Relaxed point defects in PbZn7Al16O32 (P-43m)

Each is one defect in a periodic cell, named by the atoms that it adds and removes. Nearby atoms may have rearranged, and its site needn't be the most stable one. Unless it was free, the lattice is the bulk crystal's, which may come from another functional.

Zn in place of one O atom (Al32O63Pb2Zn15, charge -1, atomic moments summing to 0.6 μB), loosely relaxed in r2SCAN:
112
Lattice="8.1613 8.1613 0 8.1613 0 -8.1613 0 8.1613 -8.1613" pbc="T T T"
Pb 16.209 16.212 -16.15
Zn 13.979 13.974 -14.714
Zn 10.197 10.194 -14.278
Zn 7.036 7.054 -13.481
Al 13.251 11.222 -13.261
Al 11.224 13.247 -13.262
O 11.33 11.327 -13.155
O 13.084 13.081 -13.168
Al 9.364 7.078 -13.116
O 9.075 9.08 -13.116
Al 7.074 9.374 -13.092
Zn 8.144 4.122 -12.263
Zn 4.125 8.14 -12.265
Zn 12.266 8.188 -12.22
Zn 8.193 12.267 -12.217
O 13.166 11.358 -11.357
O 11.36 13.163 -11.358
Al 13.279 13.279 -11.262
Al 7.194 7.21 -11.17
O 9.165 7.339 -11.224
O 7.343 9.179 -11.209
Al 9.269 9.266 -11.249
O 11.189 9.37 -11.15
Al 11.267 11.264 -11.243
O 7.012 5.187 -11.109
O 5.177 7.01 -11.097
O 9.373 11.187 -11.149
Zn 10.219 6.071 -10.185
Zn 6.065 10.228 -10.177
Zn 14.281 10.23 -10.212
Zn 10.234 14.28 -10.212
O 6.903 6.901 -9.381
O 9.495 9.49 -9.435
O 5.197 5.19 -9.325
Al 13.182 7.13 -9.253
O 11.185 11.181 -9.343
Al 7.132 13.179 -9.253
Al 9.182 3.061 -9.202
Al 7.107 5.052 -9.214
Al 5.054 7.104 -9.21
Al 3.065 9.18 -9.203
Al 11.297 9.254 -9.225
Al 9.258 11.293 -9.226
O 11.279 7.307 -9.116
O 13.161 9.094 -9.074
O 7.31 11.278 -9.114
O 9.096 13.158 -9.077
O 7.252 3.173 -9.043
O 9.053 4.971 -9.048
O 3.179 7.25 -9.044
O 4.974 9.052 -9.045
Zn 4.105 4.096 -8.175
Pb 8.21 8.208 -8.188
O 12.999 7.298 -7.407
O 7.302 12.998 -7.406
O 7.261 5.006 -7.256
O 5.011 7.259 -7.256
O 11.304 9.095 -7.278
O 9.098 11.301 -7.28
O 9.044 3.17 -7.248
O 3.175 9.043 -7.248
Al 7.089 3.136 -7.097
Al 9.207 5.044 -7.112
Al 3.144 7.085 -7.102
Al 11.212 7.139 -7.149
Al 5.048 9.207 -7.111
Al 13.199 9.227 -7.081
Al 7.144 11.211 -7.148
Al 9.231 13.199 -7.089
O 5.174 3.025 -6.99
O 3.032 5.166 -6.991
O 11.13 5.181 -7.027
O 5.186 11.129 -7.026
O 1.367 6.862 -6.857
O 9.4 6.884 -6.893
O 6.887 9.399 -6.891
O 6.864 1.353 -6.83
Zn 6.115 6.111 -6.095
Zn 10.217 10.215 -6.089
O 5.093 1.266 -5.169
O 1.259 5.1 -5.175
O 9.325 5.185 -5.188
O 11.131 7.008 -5.203
O 5.188 9.323 -5.187
O 7.011 11.13 -5.202
Al 5.059 3.106 -5.085
O 6.98 3.061 -5.139
Al 3.102 5.062 -5.085
O 3.056 6.982 -5.145
O 3.176 3.179 -4.958
O 4.985 4.987 -4.958
Al 9.219 7.112 -5.048
O 7.262 7.259 -4.983
O 9.054 9.052 -4.983
Al 7.115 9.216 -5.047
O 4.958 3.186 -3.159
O 3.183 4.96 -3.161
O 9.054 7.249 -3.169
O 7.252 9.051 -3.168
Al 3.048 3.048 -3.064
Al 5.079 5.08 -3.054
Al 7.11 7.107 -3.096
Al 9.2 9.197 -3.072
O 2.966 1.133 -2.971
O 1.133 2.964 -2.97
O 6.991 5.174 -2.986
O 5.175 6.991 -2.985
O 6.875 6.871 -1.286
O 1.225 1.22 -1.232
O 2.949 2.948 -1.152
O 5.167 5.165 -1.155
Zn 4.048 4.045 -0.023

Zn in place of one O atom (Al32O63Pb2Zn15, charge -3, atomic moments summing to 0.6 μB), relaxed in r2SCAN:
112
Lattice="8.1613 8.1613 0 8.1613 0 -8.1613 0 8.1613 -8.1613" pbc="T T T"
Zn 10.177 10.196 -14.249
Zn 14.287 14.196 -14.239
Al 9.128 7.101 -13.263
O 8.933 9.035 -13.263
O 7.19 7.254 -13.161
Al 6.986 9.242 -13.214
Al 13.255 11.214 -13.236
Al 11.224 13.194 -13.204
O 11.335 11.301 -13.131
O 13.139 13.099 -13.109
Zn 16.287 12.234 -12.243
O 8.993 7.222 -11.39
Al 9.099 9.205 -11.413
O 10.974 9.157 -11.436
O 13.182 11.34 -11.385
Al 7.073 7.12 -11.273
O 7.241 9.032 -11.341
O 11.346 13.111 -11.337
O 9.269 11.092 -11.235
Al 11.2 11.174 -11.231
Al 13.235 13.243 -11.204
O 6.999 5.2 -11.115
O 5.166 7.016 -11.132
Zn 6.082 10.193 -10.276
Zn 10.134 6.105 -10.233
Zn 10.225 14.204 -10.167
Zn 14.14 10.214 -10.124
Al 11.113 8.908 -9.629
O 9.297 9.32 -9.622
O 6.945 6.982 -9.412
O 5.259 5.3 -9.298
Al 9.186 11.244 -9.281
Al 9.179 3.103 -9.205
Al 7.131 5.101 -9.19
Al 5.065 7.166 -9.224
Al 3.07 9.223 -9.229
Al 7.11 13.153 -9.225
Al 13.295 6.994 -9.13
O 11.336 7.211 -9.104
O 4.967 9.081 -9.058
O 7.245 11.278 -9.092
O 8.992 13.144 -9.068
O 7.259 3.212 -9.02
O 9.062 5.002 -9.036
O 3.155 7.282 -9.049
O 13.602 8.752 -8.978
Zn 11.489 10.922 -8.907
Zn 12.24 4.099 -8.153
Pb 8.248 8.186 -8.066
Pb 16.135 8.266 -8.134
Zn 4.225 4.418 -7.922
Al 13.041 9.646 -7.476
O 13.127 6.785 -7.344
O 3.145 9.075 -7.259
O 7.233 13.107 -7.274
O 9.043 3.171 -7.238
O 7.324 5.075 -7.236
O 4.968 7.283 -7.247
O 8.935 11.331 -7.205
Al 9.244 5.067 -7.072
Al 3.029 7.164 -7.097
Al 5.04 9.216 -7.098
Al 7.094 11.247 -7.092
Al 9.174 13.202 -7.13
Al 7.137 3.172 -7.003
Al 11.396 7.039 -6.961
O 5.162 11.131 -6.991
O 11.113 5.077 -6.943
O 2.925 5.328 -6.894
O 1.167 6.909 -6.937
O 6.855 9.417 -6.889
O 6.674 1.357 -6.833
O 5.333 3.282 -6.783
O 9.542 6.872 -6.847
O 11.677 8.774 -6.678
Zn 10.604 10.433 -6.604
Zn 6.118 6.131 -6.081
O 1.098 5.198 -5.181
O 9.319 5.18 -5.162
O 2.896 7.052 -5.178
O 5.186 9.306 -5.18
O 6.984 11.123 -5.17
O 7.078 3.019 -5.107
Al 3.025 5.135 -5.05
Al 5.12 3.131 -4.978
O 3.18 3.254 -4.958
O 11.154 6.87 -5.042
Al 9.264 7.131 -5.017
O 7.268 7.253 -4.97
O 9.054 9.032 -4.973
Al 7.155 9.208 -5.036
O 4.954 5.083 -4.912
O 5.242 1.337 -4.804
Zn 12.21 8.21 -4.167
Zn 8.178 4.141 -4.057
Zn 4.15 8.077 -4.137
O 3.137 5.018 -3.162
Al 3.038 3.087 -3.082
O 4.94 3.266 -3.106
Al 5.074 5.123 -3.05
Al 7.137 7.103 -3.074
O 9.07 7.241 -3.131
O 7.256 9.059 -3.143
Al 9.2 9.218 -3.123
O 2.954 1.182 -2.967
O 1.134 3.005 -2.962
O 6.982 5.174 -2.998
O 5.205 6.996 -2.941
O 1.24 1.266 -1.265
O 6.989 6.779 -1.259
O 5.198 5.109 -1.198
O 2.946 2.993 -1.145

Zn in place of one Al atom (Al31O64Pb2Zn15, charge -1), loosely relaxed in r2SCAN:
112
Lattice="8.1613 8.1613 0 8.1613 0 -8.1613 0 8.1613 -8.1613" pbc="T T T"
Pb 8.167 8.163 -16.315
Zn 12.241 12.242 -16.318
Zn 10.193 10.193 -14.258
Zn 14.254 14.254 -14.287
O 8.995 8.996 -13.303
Al 13.242 11.226 -13.254
Al 11.226 13.242 -13.254
Al 9.192 7.098 -13.217
O 7.23 7.23 -13.19
Al 7.097 9.193 -13.215
O 13.129 13.129 -13.165
O 11.332 11.332 -13.143
Zn 16.32 12.251 -12.251
Zn 12.251 16.319 -12.251
Zn 12.23 8.175 -12.226
Zn 8.175 12.231 -12.226
O 8.988 7.101 -11.371
O 7.1 8.989 -11.369
O 13.157 11.355 -11.356
O 11.355 13.157 -11.356
Al 7.084 7.085 -11.299
Zn 9.207 9.208 -11.264
O 6.969 5.146 -11.154
O 5.146 6.969 -11.153
Al 11.242 11.241 -11.212
Al 13.242 13.242 -11.245
O 11.297 9.375 -11.073
O 9.376 11.297 -11.072
Zn 10.203 6.12 -10.223
Zn 6.119 10.204 -10.222
Zn 14.256 10.214 -10.217
Zn 10.214 14.256 -10.217
O 6.86 6.859 -9.463
O 5.174 5.174 -9.326
O 9.505 9.505 -9.283
O 11.19 11.19 -9.296
Al 9.214 3.112 -9.217
Al 7.096 5.041 -9.231
Al 5.042 7.096 -9.23
Al 13.209 7.11 -9.214
Al 3.112 9.214 -9.216
Al 11.303 9.25 -9.205
Al 9.25 11.303 -9.204
Al 7.109 13.211 -9.214
O 7.262 3.16 -9.058
O 9.054 4.992 -9.058
O 3.16 7.262 -9.059
O 11.328 7.266 -9.058
O 4.991 9.054 -9.058
O 7.267 11.33 -9.058
O 13.186 9.058 -9.03
O 9.057 13.186 -9.03
Pb 8.164 8.167 -8.215
Zn 4.103 4.102 -8.133
O 9.056 3.168 -7.268
O 7.26 4.996 -7.267
O 4.994 7.261 -7.267
O 13.151 7.255 -7.268
O 3.168 9.057 -7.268
O 7.255 13.15 -7.269
O 11.347 9.06 -7.244
O 9.058 11.348 -7.242
Al 7.108 3.111 -7.099
Al 9.208 5.056 -7.114
Al 3.108 7.108 -7.099
Al 11.269 7.114 -7.114
Al 5.056 9.209 -7.114
Al 13.212 9.219 -7.1
Al 7.113 11.269 -7.112
Al 9.22 13.213 -7.101
O 5.189 2.996 -6.984
O 2.996 5.189 -6.985
O 11.132 5.182 -7.006
O 5.181 11.133 -7.006
O 6.869 1.28 -6.89
O 1.277 6.87 -6.893
O 9.43 6.903 -6.896
O 6.903 9.429 -6.896
Zn 6.108 6.109 -6.112
Zn 10.219 10.22 -6.117
O 5.158 1.168 -5.198
O 7.005 2.981 -5.172
O 1.167 5.159 -5.198
O 9.315 5.186 -5.193
O 2.981 7.005 -5.172
O 11.136 6.997 -5.188
O 5.186 9.315 -5.192
O 6.997 11.136 -5.187
Al 5.095 3.072 -5.082
Al 3.071 5.095 -5.082
Al 9.214 7.109 -5.057
Al 7.109 9.214 -5.058
O 3.185 3.185 -4.976
O 4.983 4.984 -4.974
O 7.263 7.264 -4.995
O 9.062 9.062 -4.995
O 4.978 3.187 -3.177
O 3.186 4.979 -3.178
O 9.059 7.265 -3.168
O 7.265 9.059 -3.168
Al 3.074 3.075 -3.072
Al 5.091 5.091 -3.068
Al 7.106 7.105 -3.108
Al 9.218 9.217 -3.111
O 2.984 1.162 -2.986
O 1.161 2.984 -2.986
O 6.998 5.184 -2.981
O 5.184 6.999 -2.981
O 1.277 1.276 -1.276
O 6.886 6.887 -1.269
O 2.982 2.982 -1.162
O 5.179 5.179 -1.158

Al in place of one O atom (Al33O63Pb2Zn14, charge +1), loosely relaxed in r2SCAN:
112
Lattice="8.1613 8.1613 0 8.1613 0 -8.1613 0 8.1613 -8.1613" pbc="T T T"
Zn 12.248 12.249 -16.298
Zn 10.205 10.208 -14.324
Zn 14.301 14.302 -14.262
Al 13.285 11.253 -13.287
Al 11.251 13.287 -13.287
Al 9.221 7.114 -13.204
O 9.077 9.079 -13.153
Al 7.112 9.224 -13.203
O 11.362 11.363 -13.212
O 13.158 13.16 -13.154
O 7.281 7.283 -13.115
Zn 8.167 4.078 -12.216
Zn 4.078 8.167 -12.215
Al 11.266 11.268 -11.377
O 13.145 11.355 -11.375
O 11.354 13.147 -11.375
O 9.085 7.322 -11.289
O 7.32 9.088 -11.289
Al 9.243 9.245 -11.315
Al 7.118 7.12 -11.229
O 11.179 9.364 -11.188
O 9.363 11.179 -11.187
Al 13.268 13.269 -11.235
O 7.011 5.199 -11.121
O 5.198 7.013 -11.121
Zn 10.168 6.056 -10.231
Zn 6.055 10.172 -10.23
Zn 14.3 10.256 -10.225
Zn 10.254 14.301 -10.225
O 6.886 6.887 -9.366
Al 11.464 8.987 -9.419
Al 8.988 11.464 -9.416
O 5.154 5.155 -9.318
O 9.738 9.738 -9.307
Al 9.204 3.115 -9.184
Al 7.084 5.047 -9.184
Al 13.251 7.044 -9.228
Al 5.046 7.085 -9.185
O 11.361 7.177 -9.154
O 13.263 8.99 -9.156
Al 3.114 9.206 -9.184
O 7.178 11.362 -9.152
Al 7.043 13.251 -9.228
O 8.989 13.263 -9.155
O 7.263 3.171 -9.045
O 9.04 4.999 -9.044
O 3.17 7.265 -9.046
O 4.998 9.041 -9.044
Zn 12.078 12.082 -8.374
Pb 8.24 8.241 -8.248
Al 10.429 10.429 -7.606
O 11.475 8.939 -7.526
O 8.94 11.474 -7.519
O 9.048 3.186 -7.251
O 13.184 7.236 -7.289
O 3.184 9.05 -7.251
O 7.236 13.185 -7.288
O 7.26 4.994 -7.249
O 4.992 7.262 -7.25
Al 7.085 3.117 -7.1
Al 9.192 5.072 -7.112
Al 3.114 7.088 -7.101
Al 11.281 7.09 -7.141
Al 5.069 9.194 -7.112
Al 13.274 9.205 -7.135
Al 7.09 11.283 -7.139
Al 9.204 13.275 -7.135
O 5.185 2.973 -7.008
O 2.971 5.187 -7.007
O 11.129 5.209 -7.019
O 5.208 11.131 -7.019
O 6.92 1.273 -6.874
O 1.27 6.922 -6.876
O 9.388 6.929 -6.909
O 6.926 9.39 -6.908
Zn 6.095 6.097 -6.112
Zn 10.182 10.166 -5.477
O 5.18 1.149 -5.179
O 6.997 2.975 -5.166
O 1.146 5.184 -5.179
O 9.335 5.198 -5.192
O 2.972 7 -5.167
O 11.137 7.033 -5.209
O 5.196 9.337 -5.192
O 7.03 11.139 -5.207
Al 5.087 3.079 -5.083
Al 3.076 5.09 -5.083
O 4.984 4.987 -4.976
Al 9.19 7.097 -5.03
O 7.238 7.239 -4.987
Al 7.095 9.193 -5.028
O 3.255 3.26 -4.789
O 8.954 8.957 -4.803
Zn 8.12 4.137 -4.139
Zn 4.136 8.121 -4.14
O 5.007 3.192 -3.141
O 3.19 5.01 -3.141
Al 5.084 5.086 -3.084
Al 7.091 7.092 -3.112
O 9.035 7.222 -3.121
O 7.221 9.036 -3.12
Al 3.104 3.107 -2.975
O 6.982 5.176 -2.998
O 5.175 6.984 -2.998
Al 9.164 9.167 -2.995
O 2.966 1.157 -2.946
O 1.155 2.968 -2.944
O 6.875 6.875 -1.296
O 1.275 1.276 -1.205
O 5.167 5.168 -1.162
O 2.98 2.981 -1.113
Pb 8.133 8.135 -0.004

Al in place of one O atom (Al33O63Pb2Zn14, charge +3), loosely relaxed in r2SCAN:
112
Lattice="8.1613 8.1613 0 8.1613 0 -8.1613 0 8.1613 -8.1613" pbc="T T T"
Pb 8.141 8.149 -16.277
Zn 10.181 10.186 -14.356
Zn 14.311 14.307 -14.267
Al 13.254 11.23 -13.292
O 11.344 11.351 -13.253
Al 11.225 13.268 -13.298
Al 9.241 7.145 -13.204
O 7.3 7.304 -13.159
Al 7.136 9.246 -13.204
O 13.144 13.146 -13.196
O 9.087 9.095 -13.135
Al 11.195 11.206 -11.479
O 13.12 11.36 -11.354
O 11.358 13.124 -11.369
Al 7.135 7.139 -11.268
O 9.098 7.315 -11.299
O 7.311 9.104 -11.299
Al 9.239 9.241 -11.251
Al 13.314 13.324 -11.343
O 7.03 5.213 -11.189
O 5.208 7.035 -11.185
O 11.196 9.377 -11.135
O 9.373 11.2 -11.129
Zn 10.185 6.095 -10.193
Zn 6.092 10.189 -10.192
Zn 14.288 10.19 -10.227
Zn 10.206 14.274 -10.225
O 5.2 5.199 -9.415
O 6.892 6.895 -9.428
O 9.605 9.6 -9.397
Zn 12.116 11.993 -9.278
Al 9.182 3.092 -9.211
Al 7.107 5.058 -9.241
Al 5.054 7.108 -9.236
Al 13.215 7.08 -9.181
Al 11.335 9.142 -9.236
Al 3.088 9.186 -9.211
Al 9.153 11.332 -9.23
Al 7.092 13.21 -9.183
O 7.228 3.174 -9.073
O 9.04 4.987 -9.066
O 3.172 7.235 -9.073
O 4.983 9.046 -9.064
O 11.304 7.284 -9.002
O 13.169 9.047 -9.041
O 7.296 11.296 -8.983
O 9.053 13.164 -9.039
Zn 12.189 4.058 -8.161
Pb 8.198 8.21 -8.241
O 9.028 3.172 -7.28
O 7.24 4.999 -7.279
O 4.997 7.25 -7.276
O 3.164 9.031 -7.279
O 11.364 9.325 -7.266
O 9.449 11.373 -7.282
O 13.11 7.289 -7.224
O 7.305 13.094 -7.217
Al 7.088 3.144 -7.121
Al 9.173 5.053 -7.125
Al 11.24 7.039 -7.094
Al 3.14 7.093 -7.12
Al 5.04 9.177 -7.122
Al 13.249 9.199 -7.068
Al 6.985 11.247 -7.093
Al 11.465 11.508 -7.087
Al 9.21 13.256 -7.069
O 5.082 3.023 -6.962
O 3.037 5.121 -6.953
O 11.105 5.184 -7.021
O 5.152 11.114 -7.021
O 6.874 1.333 -6.886
O 1.325 6.884 -6.886
O 9.38 6.918 -6.89
O 6.904 9.394 -6.888
Zn 6.062 6.067 -6.116
Zn 10.005 9.963 -5.958
O 5.198 1.172 -5.154
O 7.001 3.01 -5.171
O 3.163 3.166 -5.172
O 1.174 5.204 -5.156
O 9.317 5.167 -5.194
O 3.002 7.015 -5.164
O 11.109 7.014 -5.198
O 5.161 9.323 -5.19
O 7.002 11.117 -5.201
Al 5.149 3.066 -5.009
Al 3.067 5.165 -5.003
Al 9.144 7.041 -5.031
O 7.198 7.201 -4.962
Al 7.037 9.149 -5.031
O 4.957 4.959 -4.921
O 8.943 8.95 -4.917
Zn 8.148 4.117 -4.078
Zn 4.118 8.15 -4.071
Zn 12.222 8.171 -4.089
Zn 8.169 12.228 -4.095
O 4.924 3.145 -3.159
O 3.144 4.928 -3.158
Al 7.069 7.064 -3.078
O 9.013 7.212 -3.142
O 7.215 9.009 -3.145
Al 9.161 9.161 -3.057
O 2.934 1.146 -2.997
O 1.139 2.939 -2.997
Al 3.031 3.037 -3.022
Al 5.066 5.062 -3.023
O 6.97 5.13 -2.929
O 5.137 6.967 -2.929
O 1.237 1.24 -1.25
O 6.875 6.866 -1.233
O 2.943 2.949 -1.148
O 5.166 5.156 -1.112

Al in place of one O atom (Al33O63Pb2Zn14, charge -1), relaxed in r2SCAN:
112
Lattice="8.1613 8.1613 0 8.1613 0 -8.1613 0 8.1613 -8.1613" pbc="T T T"
Zn 10.167 10.164 -14.323
Zn 14.341 14.337 -14.279
Al 13.285 11.237 -13.388
Al 11.24 13.282 -13.388
O 11.356 11.353 -13.309
O 13.161 13.158 -13.317
Al 9.215 7.147 -13.149
O 7.282 7.279 -13.086
O 9.066 9.063 -13.118
Al 7.15 9.213 -13.148
O 13.259 11.401 -11.582
O 11.404 13.257 -11.581
Al 11.2 11.197 -11.473
Al 13.287 13.284 -11.435
O 11.145 9.311 -11.268
O 9.315 11.143 -11.267
O 7.008 5.195 -11.17
O 5.2 7.003 -11.169
Al 7.117 7.114 -11.214
O 9.062 7.304 -11.244
O 7.307 9.059 -11.243
Al 9.268 9.266 -11.228
Zn 10.221 6.132 -10.171
Zn 6.134 10.219 -10.17
Zn 14.127 10.244 -10.215
Zn 10.247 14.126 -10.217
O 5.078 5.074 -9.455
O 6.82 6.816 -9.363
O 9.71 9.704 -9.379
Al 11.945 11.934 -9.36
Al 11.509 9.383 -9.254
Al 9.392 11.503 -9.251
Al 9.186 3.091 -9.237
Al 7.051 4.991 -9.234
Al 4.996 7.046 -9.234
Al 13.214 7.069 -9.188
Al 3.095 9.182 -9.238
Al 7.075 13.209 -9.189
O 7.249 3.135 -9.07
O 9.025 4.979 -9.087
O 3.14 7.244 -9.07
O 11.346 7.299 -9.065
O 4.983 9.021 -9.087
O 7.303 11.342 -9.064
O 13.315 8.912 -8.978
O 8.92 13.309 -8.98
Pb 8.252 8.249 -8.357
O 9.043 3.163 -7.287
O 7.231 4.959 -7.279
O 4.963 7.226 -7.278
O 3.166 9.039 -7.287
Al 9.161 5.073 -7.162
O 13.152 7.217 -7.23
O 11.391 9.002 -7.16
Al 5.076 9.157 -7.161
O 9.007 11.387 -7.16
Zn 11.622 11.621 -7.231
O 7.222 13.148 -7.23
Al 7.119 3.076 -7.075
O 11.087 5.214 -7.096
Al 3.079 7.116 -7.075
Al 11.245 7.138 -7.149
O 5.218 11.082 -7.095
Al 7.143 11.241 -7.149
O 9.34 6.939 -6.954
Al 13.276 9.155 -7.033
O 6.943 9.337 -6.952
Al 9.158 13.273 -7.033
O 6.953 1.224 -6.821
O 5.291 2.933 -6.831
O 2.936 5.289 -6.831
O 1.227 6.951 -6.822
Zn 6.078 6.072 -6.128
Zn 10.109 10.104 -6.112
O 9.301 5.189 -5.26
O 11.094 7.019 -5.256
O 5.193 9.298 -5.26
O 7.023 11.09 -5.256
O 5.233 1.122 -5.091
O 7.05 2.957 -5.11
O 1.125 5.231 -5.092
O 2.959 7.048 -5.11
Al 9.179 7.083 -5.076
Al 7.087 9.176 -5.075
Al 5.162 3.044 -4.996
O 3.181 3.178 -5
Al 3.046 5.16 -4.996
O 7.232 7.228 -4.994
O 9.018 9.014 -4.986
O 4.972 4.97 -4.931
Zn 8.165 4.138 -4.091
Zn 12.205 8.118 -4.108
Zn 4.141 8.162 -4.091
Zn 8.123 12.2 -4.108
O 9.046 7.223 -3.174
O 7.226 9.042 -3.173
Al 3.048 3.045 -3.073
O 4.962 3.161 -3.141
O 3.164 4.959 -3.141
Al 7.091 7.087 -3.099
Al 9.179 9.175 -3.104
O 2.959 1.138 -3.007
O 1.142 2.955 -3.006
Al 5.083 5.079 -3.048
O 6.977 5.161 -2.976
O 5.165 6.973 -2.976
O 1.267 1.262 -1.285
O 6.856 6.85 -1.275
O 2.961 2.958 -1.171
O 5.156 5.152 -1.151
Zn 4.058 4.051 -0.005
Pb 8.138 8.136 -0.041

Al in place of one O atom (Al33O63Pb2Zn14, charge -3), loosely relaxed in r2SCAN:
112
Lattice="8.1613 8.1613 0 8.1613 0 -8.1613 0 8.1613 -8.1613" pbc="T T T"
Pb 8.001 7.999 -15.998
Zn 13.876 13.867 -14.65
Zn 10.201 10.201 -14.324
Al 6.992 7.004 -13.541
Al 9.323 7.11 -13.205
Al 7.12 9.329 -13.205
Al 13.225 11.188 -13.219
Al 11.191 13.224 -13.22
O 9.164 9.17 -13.09
O 11.295 11.293 -13.133
O 13 12.998 -13.095
Zn 8.108 4.246 -12.311
Zn 4.252 8.107 -12.313
Zn 12.244 8.181 -12.209
Zn 8.185 12.244 -12.212
Al 9.249 9.248 -11.256
O 13.126 11.305 -11.314
O 11.306 13.125 -11.315
Al 7.156 7.156 -11.241
O 9.18 7.354 -11.241
O 7.358 9.179 -11.235
Al 11.237 11.236 -11.227
Al 13.249 13.248 -11.223
O 11.178 9.351 -11.123
O 9.353 11.177 -11.123
O 6.948 5.05 -11.019
O 5.05 6.947 -11.017
Zn 10.212 6.091 -10.219
Zn 6.09 10.21 -10.219
Zn 14.309 10.229 -10.178
Zn 10.23 14.308 -10.178
O 6.898 6.896 -9.428
O 9.47 9.467 -9.423
O 5.188 5.186 -9.271
O 11.153 11.151 -9.33
Al 9.184 3.067 -9.218
Al 7.099 5.051 -9.209
Al 5.052 7.097 -9.208
Al 13.187 7.133 -9.238
Al 3.069 9.183 -9.218
Al 11.277 9.234 -9.222
Al 9.237 11.274 -9.222
Al 7.136 13.184 -9.239
O 11.277 7.296 -9.109
O 13.139 9.1 -9.08
O 7.299 11.273 -9.108
O 9.102 13.136 -9.081
O 7.266 3.196 -9.034
O 9.068 4.991 -9.047
O 3.196 7.265 -9.033
O 4.992 9.066 -9.046
Pb 8.184 8.183 -8.203
Zn 12.238 12.238 -8.205
O 13.002 7.306 -7.412
O 7.309 12.998 -7.411
O 9.061 3.208 -7.26
O 7.279 5.049 -7.258
O 5.047 7.276 -7.257
O 3.208 9.06 -7.259
O 11.289 9.097 -7.285
O 9.099 11.287 -7.284
Al 7.08 3.197 -7.117
Al 9.225 5.061 -7.12
Al 3.194 7.079 -7.116
Al 11.227 7.147 -7.129
Al 5.061 9.222 -7.119
Al 13.198 9.268 -7.101
Al 7.149 11.223 -7.129
Al 9.268 13.195 -7.102
O 6.821 1.48 -6.953
O 5.155 3.102 -6.989
O 3.1 5.153 -6.988
O 11.141 5.181 -7.007
O 1.477 6.819 -6.953
O 5.183 11.14 -7.006
O 9.414 6.896 -6.886
O 6.897 9.411 -6.884
Zn 6.129 6.129 -6.082
Zn 10.235 10.233 -6.076
O 5.043 1.32 -5.237
O 6.99 3.067 -5.161
O 1.316 5.049 -5.232
O 9.31 5.188 -5.183
O 3.065 6.99 -5.162
O 11.127 6.997 -5.185
O 5.189 9.308 -5.181
O 6.998 11.124 -5.184
Al 5.074 3.122 -5.097
Al 3.121 5.075 -5.095
O 3.194 3.197 -4.955
Al 9.231 7.124 -5.036
O 7.273 7.271 -4.968
O 9.062 9.06 -4.979
Al 7.125 9.228 -5.035
O 5.009 5.009 -4.944
O 4.973 3.199 -3.165
O 3.2 4.973 -3.164
O 9.06 7.258 -3.162
O 7.26 9.058 -3.162
Al 3.053 3.052 -3.078
Al 7.126 7.123 -3.065
Al 9.221 9.218 -3.059
O 2.995 1.136 -2.993
O 1.137 2.993 -2.993
Al 5.088 5.086 -3.046
O 7.003 5.18 -2.976
O 5.183 7.001 -2.976
O 6.866 6.862 -1.268
O 1.252 1.251 -1.242
O 2.967 2.966 -1.167
O 5.165 5.161 -1.15
Zn 4.045 4.043 -0.024
